Relaxed structures: AgIn with Au on 2 of 10 Ag sites and Bi on 5 of 10 In sites

The cell and atoms relaxed within their starting symmetry. The learned potential PET-MAD chose the sites of any additives.

The crystal (Ag8Au2Bi5In5), relaxed in r2SCAN:
20
Lattice="8.1919 0.0781 -0.2104 -3.1802 7.5566 -0.2959 -1.8397 -1.1347 7.7622" pbc="T T T"
In 4.435 4.147 0.052
Au 2.7 1.994 0.31
In -0.361 6.875 1.002
Bi 6.337 -0.164 1.397
Ag -1.322 4.148 1.613
Ag 1.944 4.76 1.608
Bi 0.698 2.273 2.646
Ag 4.829 5.679 2.748
Bi 4.167 1.443 3.092
Ag -0.267 5.743 3.603
In -1.932 3.427 4.329
Ag -1.294 0.459 4.593
Bi 2.501 4.676 4.789
In -2.234 6.723 5.437
Ag 0.832 2.269 5.601
Bi 4.124 -0.074 5.96
Ag -0.28 4.711 6.632
Au -3.294 4.156 6.712
In -1.665 1.958 7.197
Ag -1.406 -0.889 7.435
